Relaxed structures from a DFT study of gaseous Fe(O2CH); name: (formato)iron

They can include metastable forms and fragments. An ion may have rearranged or come apart. Learned potentials proposed many of the starting structures.

The neutral form of Fe(O2CH) (1 C, 1 Fe, 1 H and 2 O atoms, sextet), relaxed in ωB97X-D3(BJ):
5
pbc="F F F"
Fe 0.367 -1.057 1.538
O 0.441 0.814 0.596
C -0.099 0.286 -0.416
O -0.399 -0.94 -0.414
H -0.31 0.898 -1.304

The cation of Fe(O2CH) (1 C, 1 Fe, 1 H and 2 O atoms, charge +1, quintet), relaxed in ωB97X-D3(BJ):
5
pbc="F F F"
Fe 0.072 -1.28 1.239
O 1.04 -0.32 -0.163
C -0.02 0.361 -0.35
O -1.027 0.09 0.382
H -0.064 1.148 -1.108

The anion of Fe(O2CH) (1 C, 1 Fe, 1 H and 2 O atoms, charge -1, quintet), relaxed in ωB97X-D3(BJ):
5
pbc="F F F"
Fe -1.201 0.037 -1.746
O 0.842 0.384 -0.617
C 0.307 -0.009 0.447
O -0.885 -0.382 0.552
H 0.937 -0.029 1.365
